Relaxed surfaces of Sc2Pt (Pnma)

Miller indices refer to the conventional cell with roughly a = 6.6 Å, b = 4.5 Å, c = 8.2 Å. A slab's termination, or an adsorbate's site, needn't be the most stable one. Unless it was free, the lattice is the bulk crystal's, which may come from another functional.

A (010) slab with CO added as an adsorbate (COPt8Sc16), relaxed in r2SCAN with the first 12 atoms held:
26
Lattice="6.6083 0 0 0 8.2156 0 0 0 21.6498" pbc="T T F"
Sc 0.89 4.865 6.083
Sc 4.194 7.458 6.083
Sc 0.198 1.495 6.458
Sc 3.502 2.613 6.458
Pt 4.899 4.938 6.522
Pt 1.595 7.385 6.522
Pt 4.929 0.82 8.213
Pt 1.624 3.288 8.213
Sc 3.112 5.582 8.399
Sc 6.416 6.742 8.399
Sc 2.323 0.6 8.536
Sc 5.628 3.507 8.536
Sc 0.938 4.736 10.629
Sc 4.308 7.579 10.635
Sc 3.5 2.609 10.731
Sc 0.244 1.483 10.77
Pt 1.669 7.43 10.844
Pt 4.904 4.917 10.874
Pt 5.048 0.903 12.614
Pt 1.709 3.156 12.651
Sc 2.919 5.585 12.798
Sc 6.458 6.704 12.875
Sc 2.462 0.717 13.03
Sc 5.742 3.497 13.133
C 1.059 5.021 13.636
O 6.406 5.089 14.224

A (010) slab with CO added as an adsorbate (COPt8Sc16), relaxed in r2SCAN with the first 12 atoms held:
26
Lattice="6.6083 0 0 0 8.2156 0 0 0 21.6498" pbc="T T F"
Sc 0.89 4.865 6.083
Sc 4.194 7.458 6.083
Sc 0.198 1.495 6.458
Sc 3.502 2.613 6.458
Pt 4.899 4.938 6.522
Pt 1.595 7.385 6.522
Pt 4.929 0.82 8.213
Pt 1.624 3.288 8.213
Sc 3.112 5.582 8.399
Sc 6.416 6.742 8.399
Sc 2.323 0.6 8.536
Sc 5.628 3.507 8.536
Sc 4.321 7.607 10.631
Sc 3.484 2.616 10.743
Sc 0.898 4.761 10.683
Sc 0.266 1.482 10.802
Pt 4.828 4.942 10.787
Pt 1.68 7.419 10.821
Pt 5.019 0.972 12.61
Pt 1.725 3.116 12.671
Sc 2.929 5.587 12.806
Sc 6.428 6.783 12.874
Sc 2.459 0.672 13.046
Sc 5.732 3.605 13.085
C 0.792 4.935 13.459
O 1.406 6.094 14.053

A (010) slab with CO added as an adsorbate (COPt8Sc16), relaxed in r2SCAN with the first 12 atoms held:
26
Lattice="6.6083 0 0 0 8.2156 0 0 0 21.6498" pbc="T T F"
Sc 0.89 4.865 6.083
Sc 4.194 7.458 6.083
Sc 0.198 1.495 6.458
Sc 3.502 2.613 6.458
Pt 4.899 4.938 6.522
Pt 1.595 7.385 6.522
Pt 4.929 0.82 8.213
Pt 1.624 3.288 8.213
Sc 3.112 5.582 8.399
Sc 6.416 6.742 8.399
Sc 2.323 0.6 8.536
Sc 5.628 3.507 8.536
Sc 0.997 4.597 10.539
Sc 0.155 1.354 10.701
Pt 1.569 7.252 10.664
Sc 4.203 7.521 10.705
Sc 3.661 2.646 10.829
Pt 4.994 4.972 11.124
Pt 1.698 2.59 12.465
Pt 4.954 1.133 12.613
Sc 6.383 7.006 12.823
Sc 2.789 5.106 12.977
Sc 6.219 3.8 13.282
Sc 2.508 0.092 13.408
O 0.748 5.438 13.947
C 1.553 6.595 14.01
